Relaxed structures: BiITe on PtSSe

In the stack, the two sheets are strained by up to about 3% to share a cell.

The stack (Bi9I9Pt13S13Se13Te9), relaxed in r2SCAN+rVV10:
66
Lattice="13.0349 0 0 -6.5174 11.2885 0 0 0 23.9569" pbc="T T F"
S 7.517 0.288 7.007
S 4.019 1.153 7.006
S 0.508 2.027 6.995
S 10.025 2.905 7
S 6.518 3.765 7.011
S 3.008 4.63 7.01
S -0.499 5.507 7.006
S 9.026 6.373 7.01
S 5.511 7.231 7.006
S 1.997 8.102 7.007
S -1.503 8.97 7.01
S -5.009 9.833 7
S 4.506 10.708 6.993
Pt 9.525 0.873 8.214
Pt 6.018 1.737 8.232
Pt 2.51 2.601 8.223
Pt -0.998 3.476 8.214
Pt 8.524 4.346 8.229
Pt 5.012 5.209 8.234
Pt 1.504 6.079 8.232
Pt -2.004 6.947 8.234
Pt 7.517 7.815 8.226
Pt 4.005 8.684 8.218
Pt 0.499 9.552 8.232
Pt -3.007 10.416 8.225
Pt 6.517 11.286 8.206
Se 11.538 1.448 9.546
Se 1.999 0.569 9.56
Se 8.03 2.322 9.575
Se 4.513 3.18 9.584
Se 1.009 4.041 9.572
Se -2.498 4.916 9.574
Se 7.015 5.79 9.584
Se 3.508 6.661 9.58
Se 0.002 7.526 9.585
Se -3.518 8.392 9.58
Se 6.004 9.267 9.558
Se 2.509 10.144 9.568
Se -1.005 11.001 9.582
Te 4.658 5.187 13.149
Te -1.858 8.951 13.149
Te 2.489 1.439 13.165
Te 6.82 1.421 13.153
Te 11.163 1.423 13.18
Te 0.304 5.196 13.156
Te 8.993 5.186 13.152
Te 2.483 8.937 13.159
Te 6.842 8.945 13.167
Bi 0.313 0.169 14.888
Bi 4.66 0.169 14.879
Bi 8.996 0.169 14.885
Bi -1.865 3.939 14.885
Bi 2.485 3.934 14.879
Bi 6.826 3.935 14.875
Bi -4.033 7.695 14.88
Bi 0.308 7.694 14.88
Bi 4.652 7.69 14.881
I 0.311 2.678 16.961
I 4.652 2.679 16.962
I 9 2.677 16.961
I -1.86 6.439 16.966
I 2.486 6.446 16.964
I 6.829 6.439 16.962
I -4.039 10.203 16.963
I 0.307 10.207 16.965
I 4.655 10.206 16.96
